Crystal record: Hf6Bi2As (P-62m)

This crystal was modelled from Hf6Sb2As (P-62m; itself a constructed crystal) by replacing Sb by Bi.

How was it computed?
Structure relaxed by r2SCAN in our DFT code. Relaxed separately: the hybrid HSE06 (our DFT code), PBEsol (our DFT code) and the hybrid HISS+SOC (our DFT code).

Computing times, on virtual CPUs of a shared AMD EPYC server
Method | k-points | One run
r2SCAN (our DFT code) | 5×5×8 | 96 s on 1 CPU
PBEsol (our DFT code) | 5×5×8 | 50 s on 1 CPU
MS-B86bl (VASP) | 5×5×8 | not given
r2SCAN+SOC (our DFT code) | 5×5×8 | 2.3 min on 2 CPUs
HSE06 (our DFT code) | 5×5×8 | 75 s on 8 CPUs
HISS+SOC (our DFT code) | 5×5×8 | 5.9 min on 16 CPUs
One run is the wall time to compute the 9-atom cell from scratch, at fixed geometry with those k-points, plus any analysis of its bands, orbitals and charges, which differs between methods.

HSE06 tends to make a metal's bands too wide and its moments too large, so a GGA is often nearer to measurement. HISS+SOC tends to make a metal's bands too wide and its moments too large, so a GGA is often nearer to measurement. HISS is a doubly range-separated hybrid on PBE, with exact exchange only at middle range. The density of states is a broadened average over interpolated bands, and can be 20% or more from the value at the Fermi level itself.

Where are the atoms?
Hexagonal, P-62m (No. 189), with a = 7.667 Å, c = 3.840 Å
As 1b (0, 0, 1/2)
Bi 2c (1/3, 2/3, 0)
Hf 3f (0, 0.7574, 0), 3g (0, 0.3765, 1/2)

What does the calculation predict?
Formation energy (eV/atom): r2SCAN gives −0.388, HSE06 gives −0.428, PBEsol gives −0.385
Volume per atom (Å³): r2SCAN gives 21.72, HSE06 gives 21.73, PBEsol gives 21.24, HISS+SOC gives 21.47
Bulk modulus (GPa): r2SCAN gives 117, PBEsol gives 118
Density of states at E_F (states/eV per atom): r2SCAN gives 0.64, HSE06 gives 0.47, PBEsol gives 0.76, HISS+SOC gives 0.47
Shear modulus (GPa): r2SCAN gives 46, PBEsol gives 42
Debye temperature from elasticity (K): r2SCAN gives 223, PBEsol gives 212
Highest phonon at Γ (cm⁻¹): PBEsol gives 272

It has no band gap in r2SCAN, and the states at the Fermi level are mainly Hf d. It has none in HSE06 or HISS+SOC either.

What is known of its stability?
At 0 K, PBEsol finds no imaginary vibration at the zone centre, though the machine-learned potential PET-OMat-S finds it unstable, with imaginary vibration in a supercell of 18 atoms (down to 35i cm⁻¹).